Relaxed surfaces of GaAs3O9 (P21/c)

Miller indices refer to the conventional cell with roughly a = 6.9 Å, b = 9.8 Å, c = 13.3 Å, beta = 121.0°. A slab's termination, or an adsorbate's site, needn't be the most stable one. Unless it was free, the lattice is the bulk crystal's, which may come from another functional.

A (011) slab (24 As, 8 Ga and 72 O atoms), relaxed in r2SCAN with the first 60 atoms held:
104
Lattice="6.9714 0 0 -0.0969 14.9737 0 0 0 31.1405" pbc="T T F"
As 6.531 13.366 11.341
O 4.627 7.85 11.623
O 4.805 13.242 11.595
O 2.835 0.209 11.725
O 4.234 3.211 12.052
O 2.166 5.152 12.183
O 2.344 10.544 12.155
As 0.44 5.028 12.436
O 6.913 6.587 12.565
O 0.104 14.283 12.588
As 3.561 4.425 12.939
O 1.19 1.728 13.262
Ga 5.307 7.396 13.385
O 6.272 9.086 13.395
O 2.572 13.064 13.369
Ga 1.773 14.886 13.389
O 4.589 5.568 13.505
As 2.182 11.479 13.501
O 0.289 4.202 13.98
O 3.638 8.074 14.123
O 3.476 0.573 14.333
O 0.626 11.3 14.281
As 1.352 2.883 14.425
O 2.908 3.682 14.39
As -0.027 9.738 14.749
O 3.245 10.802 14.718
O 6.106 7.085 15.181
O 1.055 14.437 15.165
O 1.368 8.863 15.327
As 3.094 9.135 15.251
O 5.7 0.688 15.814
As 3.975 0.417 15.89
O 0.962 2.466 15.96
O 5.916 10.088 15.975
O 3.727 13.723 16.423
As 0.027 14.787 16.391
As 5.716 6.669 16.715
O 4.16 5.869 16.75
O 3.592 8.978 16.807
O 6.345 13.225 16.86
O 3.43 1.477 17.018
O 6.779 5.349 17.161
O 2.479 3.983 17.636
As 4.79 13.045 17.639
O 0.796 0.465 17.746
Ga 1.761 2.155 17.756
Ga 5.199 9.638 17.751
O 4.399 11.461 17.771
O 5.878 7.823 17.879
As 3.507 5.126 18.202
O 0.155 2.964 18.576
O 6.868 10.241 18.552
As 6.628 4.523 18.704
O 4.902 4.4 18.958
O 4.627 13.981 18.986
O 2.835 6.34 19.088
O 4.234 9.342 19.415
O 2.441 1.701 19.518
O 2.166 11.283 19.546
As 0.44 11.159 19.799
O 3.759 9.102 6.724
O 6.028 0.658 7.528
O 0.769 8.638 7.562
As 3.794 9.287 8.304
As 6.91 8.785 8.923
O 5.393 9.662 8.991
As 5.649 0.536 9.068
O 3.568 7.65 9.146
O 2.96 10.478 9.137
O 4.01 14.693 9.363
O 6.312 7.155 9.466
O 6.654 14.416 9.933
O 5.504 1.974 9.966
As 4.76 7.009 10.19
O 4.497 5.318 10.272
O 0.684 9.383 10.303
O 2.343 12.806 10.343
Ga 1.712 10.941 10.426
Ga 5.273 3.647 10.56
As 3.409 13.967 10.814
O 0.039 11.82 11.049
O -0.005 4.047 11.181
O 0.102 5.504 19.96
O -0.039 12.705 20.092
As 3.562 10.558 20.327
Ga 1.795 5.904 20.58
Ga 5.26 13.584 20.715
O 6.385 0.168 20.837
O 4.628 11.719 20.797
O 2.571 4.233 20.869
As 2.309 2.542 20.951
O 1.564 7.577 21.174
O 0.317 10.109 21.208
O 0.757 2.396 21.675
O 2.962 9.831 21.777
O 3.5 1.901 21.995
O 4.011 14.047 22.003
As 1.419 9.015 22.072
O 1.578 14.863 22.15
As 0.159 0.766 22.218
As 3.274 0.264 22.836
O 6.3 0.913 23.578
O 1.04 8.893 23.613
O 3.31 0.449 24.417

A (010) slab (24 As, 8 Ga and 72 O atoms), relaxed in r2SCAN with the first 54 atoms held:
104
Lattice="6.9714 0 0 -0.0969 11.5067 0 0 0 33.1092" pbc="T T F"
Ga 1.664 2.341 11.767
Ga 5.21 9.165 11.761
O 2.344 0.865 12.83
O 2.382 3.823 12.844
O 3.541 9.215 12.762
O 6.175 10.458 12.85
O 0.058 2.438 12.915
O 6.009 7.777 12.942
O 6.682 5.177 13.353
O 4.063 5.839 13.37
As 5.619 6.476 13.855
As 6.531 3.554 14.011
As 3.41 4.339 14.01
O 4.805 3.297 14.126
O 1.271 9.05 14.192
As 2.997 9.308 14.308
As 6.847 10.092 14.308
As 2.182 0.722 14.464
O 0.626 0.086 14.948
O 3.148 10.93 14.965
O 2.572 2.024 15.376
O 3.495 8.191 15.404
O 2.738 4.704 15.469
O 5.781 6.618 15.488
O 5.819 9.576 15.474
O 0.104 3.461 15.556
Ga 1.773 3.412 16.558
Ga 5.102 8.095 16.552
O 1.055 1.93 17.635
O 1.093 4.889 17.621
O 4.137 6.802 17.641
O 6.771 8.045 17.553
O 3.379 3.315 17.705
O 4.302 9.483 17.733
O 3.727 0.577 18.144
O 6.248 11.421 18.161
As 4.693 10.785 18.646
As 0.027 1.415 18.801
As 3.878 2.199 18.802
O 5.603 2.457 18.917
O 2.069 8.21 18.983
As 3.464 7.168 19.099
As 0.344 7.953 19.098
As 1.255 5.031 19.254
O 2.811 5.668 19.739
O 0.192 6.33 19.756
O 0.865 3.729 20.167
O 6.816 9.069 20.195
O 0.699 1.049 20.259
O 3.333 2.292 20.347
O 4.492 7.684 20.265
O 4.53 10.642 20.279
Ga 1.664 2.341 21.348
Ga 5.21 9.165 21.342
O 4.18 7.118 7.81
O 0.938 2.426 7.894
O 4.458 10.014 7.918
O 0.101 8.069 8.272
Ga 5.33 8.452 8.278
O 2.065 6.002 8.442
O 6.331 0.282 8.562
O 3.721 0.992 8.685
O 3.178 3.809 8.849
As 0.124 1.786 9.116
As 4.712 11.196 9.085
As 3.41 7.047 9.331
O 5.64 2.796 9.465
As 3.955 2.518 9.566
O 2.297 8.337 9.738
As 1.898 4.989 9.816
As 0.634 7.878 9.888
O 4.746 7.945 10.105
O 0.772 1.21 10.544
O 1.033 3.791 10.535
O 0.592 6.285 10.495
O 3.278 5.802 10.592
O 4.58 10.72 10.655
O -0.026 9.073 10.816
O 3.506 2.254 11.115
O 3.368 9.252 21.994
O 6.9 2.433 22.293
O 2.294 0.787 22.455
O 3.597 5.705 22.517
O 6.282 5.221 22.614
O 5.842 7.715 22.574
O 6.102 10.297 22.565
O 2.128 3.562 23.004
As 6.241 3.628 23.221
As 4.977 6.517 23.293
O 4.577 3.169 23.372
As 2.92 8.988 23.544
O 1.234 8.71 23.644
As 3.465 4.46 23.778
As 2.162 0.311 24.024
As 6.75 9.721 23.994
O 3.696 7.697 24.26
O 3.153 10.514 24.424
O 0.543 11.225 24.547
O 4.81 5.505 24.667
Ga 1.544 3.055 24.832
O 6.774 3.438 24.837
O 2.416 1.493 25.191
O 5.937 9.081 25.215
O 2.695 4.389 25.299

A (110) slab (36 As, 12 Ga and 108 O atoms), relaxed in r2SCAN with the first 84 atoms held:
156
Lattice="11.8493 0 0 4.0444 12.7791 0 0 0 30.9881" pbc="T T F"
O 7.529 2.607 11.184
O 7.002 6.29 11.196
O 9.077 12.662 11.231
O 5.272 4.135 11.336
O 2.355 5.74 11.339
O 12.713 3.42 11.686
O 10.735 5.859 12.046
O 6.585 12.082 12.055
O 8.598 10.112 12.19
O 0.3 0.879 12.312
As 5.893 5.481 12.28
O 8.616 0.446 12.377
O 14.377 8.188 12.434
As 8.155 11.794 12.437
O 4.713 6.591 12.547
Ga 4.794 11.795 12.761
Ga 2.84 6.406 13.151
O 14.77 11.611 13.365
O 6.823 4.977 13.535
As 11.328 6.408 13.475
O 5.107 10.013 13.478
O 3.289 4.544 13.6
As 13.59 12.721 13.632
O 10.885 8.09 13.723
O 12.898 6.12 13.857
O 8.748 12.343 13.866
O 2.725 2.003 14.226
O 10.166 1.288 14.577
O 5.279 12.462 14.573
O 7.91 2.816 14.728
As 3.627 3.42 14.742
O 10.406 5.539 14.681
O 12.481 11.912 14.716
O 5.202 2.954 14.866
O 3.3 7.225 14.852
As 5.89 9.733 14.899
O 7.438 10.261 14.993
O 6.023 7.989 15.062
O 10.157 10.301 15.126
As 2.202 0.759 15.338
Ga 6.65 4.178 15.302
As 10.665 8.757 15.327
As 9.135 2.212 15.65
As 4.716 6.992 15.661
Ga 8.731 11.572 15.686
O 5.225 5.449 15.862
O 9.358 7.761 15.926
O 7.944 5.489 15.995
O 6.135 0.017 16.122
As 9.491 6.017 16.089
O 12.081 8.525 16.136
As 11.754 12.33 16.246
O 3.427 0.155 16.26
O 2.9 3.838 16.272
O 4.975 10.21 16.307
O 1.171 1.682 16.411
O 10.103 3.288 16.415
O 8.612 0.968 16.762
O 6.633 3.407 17.122
O 14.333 9.63 17.131
O 4.497 7.659 17.265
As 1.791 3.028 17.356
O 12.093 11.206 17.388
O 10.275 5.736 17.51
As 4.054 9.342 17.513
O 8.559 10.773 17.453
O 12.461 4.139 17.623
Ga 12.542 9.343 17.837
Ga 10.588 3.954 18.227
O 10.668 9.159 18.441
O 2.721 2.525 18.611
As 7.226 3.956 18.551
O 12.854 7.561 18.554
O 11.037 2.092 18.676
As 9.489 10.269 18.708
O 6.784 5.638 18.799
O 8.796 3.668 18.933
O 4.647 9.891 18.942
O 14.518 12.33 19.302
O 13.027 10.009 19.649
O 10.109 11.615 19.652
O 3.809 0.363 19.804
O 6.305 3.087 19.757
O 8.38 9.46 19.792
O 14.439 8.419 6.918
O 2.599 1.688 7.533
O 11.896 3.193 7.778
O 5.084 8.915 8.118
As 3.379 8.964 8.186
As 1.421 2.499 8.252
O 9.078 12.295 8.336
O 7.191 6.963 8.605
O 14.939 10.648 8.575
Ga 6.594 8.62 8.941
O 6.879 4.371 9.173
O 2.334 3.763 9.374
O 5.317 2.03 9.481
O 0.924 1.433 9.727
O 12.039 5.398 9.669
O 9.347 5.539 9.66
As 7.722 5.775 9.679
O 3.056 8.139 9.731
O 7.645 9.818 9.703
As 9.93 12.498 9.671
O 7.485 0.193 9.786
O 14.204 12.769 10.024
O 10.333 10.617 10.081
As 14.767 11.244 10.2
As 6.231 3.097 10.28
Ga 10.833 6.61 10.356
As 13.283 4.63 10.506
O 9.455 7.985 10.569
O 12.145 8.007 10.629
As 9.107 9.605 10.581
Ga 8.802 1.223 10.718
O 13.502 10.213 10.832
O 10.281 2.422 10.888
As 13.7 8.476 10.957
O 4.333 10.992 11.018
As 11.897 1.953 11.077
As 11.289 1.018 19.911
O 11.048 4.758 19.97
As 13.531 7.273 20.031
O 1.056 0.549 20.1
O 1.879 5.537 20.157
Ga 2.535 1.747 20.27
As 6.274 6.145 20.407
O 3.236 7.743 20.359
O 5.927 7.765 20.419
As 13.948 11.119 20.482
Ga 4.549 9.14 20.632
As 9.151 12.653 20.708
As 12.464 4.505 20.788
O 5.049 5.133 20.908
O 1.178 2.98 20.964
O 3.852 2.778 21.202
O 10.414 1.537 21.261
As 5.452 3.252 21.317
O 7.736 5.932 21.285
O 12.326 7.611 21.257
As 7.659 9.975 21.309
O 6.035 10.211 21.328
O 3.343 10.352 21.319
O 6.02 0.94 21.507
O 13.048 11.986 21.614
O 8.503 11.379 21.815
Ga 8.787 7.129 22.047
O 12.292 5.102 22.413
O 8.19 8.787 22.383
As 9.916 0.472 22.736
O 6.304 3.455 22.652
As 12.002 6.786 22.802
O 10.297 6.835 22.87
O 15.335 12.557 23.21
O 8.738 1.282 23.455
O 12.792 7.331 24.07

A (11-2) slab (36 As, 12 Ga and 108 O atoms), relaxed in r2SCAN with the first 86 atoms held:
156
Lattice="11.8493 0 0 -4.1585 12.8481 0 0 0 31.1932" pbc="T T F"
O 2.978 3.115 11.339
As 4.716 12.439 11.347
O 5.336 4.591 11.408
O 6.823 9.524 11.637
O 0.864 7.109 11.734
O 8.655 1.268 11.804
O 0.689 4.367 11.929
O -1.443 10.774 11.895
O 3.289 9.31 12.019
O -1.613 6.02 12.093
O 7.529 6.214 12.068
As -2.358 12.179 12.381
As -0.038 5.833 12.537
O 5.164 2.226 12.671
O 5.225 11.652 12.69
O 7.944 11.782 12.74
Ga 8.788 4.925 12.793
O 7.495 3.574 13.405
Ga 6.65 10.431 13.351
O 2.584 0.282 13.473
O 10.214 3.704 13.454
As 3.627 9.523 13.607
As 5.947 3.177 13.764
O 0.3 6.046 14.126
O 7.91 9.142 14.076
O 5.202 9.335 14.051
O 5.033 4.582 14.25
O 2.9 10.988 14.215
O 10.942 1.24 14.341
O 2.725 8.247 14.41
O 8.616 5.832 14.508
O -1.746 10.765 14.737
As 10.722 2.917 14.797
O 0.612 12.24 14.805
As -2.714 9.5 15.118
O 6.633 11.396 15.076
O 6.08 2.236 15.242
O 2.541 4.877 15.213
O -1.683 8.086 15.19
Ga -1.261 12.605 15.321
As 11.385 0.013 15.518
O 0.289 3.414 15.477
As 1.791 11.348 15.518
O 3.357 1.602 15.716
As 4.111 5.002 15.675
As 9.546 6.515 15.675
Ga 0.749 5.259 15.872
O 1.105 0.139 15.98
O 9.415 2.78 15.952
O 1.171 9.778 16.003
O 4.704 6.468 16.117
As 2.202 8.363 16.075
As 4.773 2.099 16.396
O -1.124 5.623 16.388
O 1.234 7.099 16.456
O 2.721 12.032 16.685
O 8.612 9.617 16.783
O 10.463 0.434 16.944
O 4.554 3.775 16.853
O 8.437 6.875 16.978
O 6.135 8.528 17.142
O 3.427 8.721 17.117
O -0.812 11.818 17.067
As 9.548 1.839 17.429
As 7.71 8.341 17.586
O 5.282 1.312 17.739
O 1.062 4.734 17.72
O 8.001 1.441 17.789
Ga 4.687 7.433 17.842
Ga 6.707 0.09 18.4
O 10.332 2.789 18.522
O 3.394 6.082 18.453
O 6.113 6.211 18.503
As -0.474 12.031 18.656
As 1.846 5.685 18.813
O 3.809 11.65 19.125
O 1.1 11.843 19.1
O 8.048 8.554 19.175
O 2.957 0.648 19.264
O 0.931 7.089 19.298
O 6.841 3.748 19.389
O -1.376 10.755 19.459
O 4.515 8.339 19.556
O 10.16 0.424 19.785
As 6.621 5.425 19.846
O 0.669 1.9 19.854
O 6.933 6.943 6.83
O 10.762 0.507 7.566
O 3.828 12.516 8.171
O 2.275 1.198 8.295
As 7.43 6.948 8.339
As 9.428 0.352 8.435
O 9.095 6.656 8.62
O 9.124 2.061 9.182
O 0.217 6.637 9.183
O -0.952 11.608 9.243
O 0.906 3.523 9.297
O 6.723 5.683 9.34
O 7.137 8.419 9.279
Ga -1.398 7.35 9.47
As 2.877 0.519 9.599
O 2.422 8.306 9.623
O 4.702 9.697 9.706
O -1.446 9.065 9.927
As 1.581 6.997 10.139
O 5.855 12.475 10.095
O 6.593 2.441 10.179
O 2.56 5.614 10.239
O 4.335 0.978 10.294
As 5.916 8.846 10.449
Ga 2.914 10.09 10.393
As -0.603 10.442 10.417
As 8.225 2.48 10.547
As 1.769 3.968 10.561
O 0.991 10.233 10.727
O 1.694 0.243 10.906
Ga 4.867 2.672 10.923
O 3.192 11.862 10.884
As 6.301 5.854 11.019
O 5.279 7.283 10.954
O 8.763 3.962 11.081
O 6.733 1.054 20.112
O 6.058 10.581 20.239
As 5.036 12.01 20.174
Ga 10.629 2.344 20.271
O 1.953 4.773 20.287
O 8.145 6.002 20.31
O -1.503 7.63 20.466
As 1.877 1.047 20.632
As 7.271 2.536 20.646
As 5.421 9.017 20.744
As 0.091 7.422 20.777
Ga 8.423 7.773 20.8
O -0.689 4.037 20.899
O 8.903 2.574 21.014
O -3.072 12.25 20.954
O 5.482 5.389 21.098
As -2.093 10.866 21.054
O 0.934 8.798 21.267
O 6.635 8.166 21.487
As 0.769 4.496 21.595
O -2.934 9.558 21.57
Ga 0.886 10.513 21.724
O 2.74 1.492 21.896
O 4.2 9.444 21.915
O 4.614 12.181 21.853
O 6.372 2.954 22.012
O 0.44 6.255 21.951
O -0.729 11.227 22.01
O 2.242 11.208 22.573
As 6.067 4.663 22.758
O 1.372 3.817 22.898
As 3.907 10.915 22.854
O 7.509 5.348 23.022
O 4.733 4.509 23.627
O 4.405 10.92 24.363
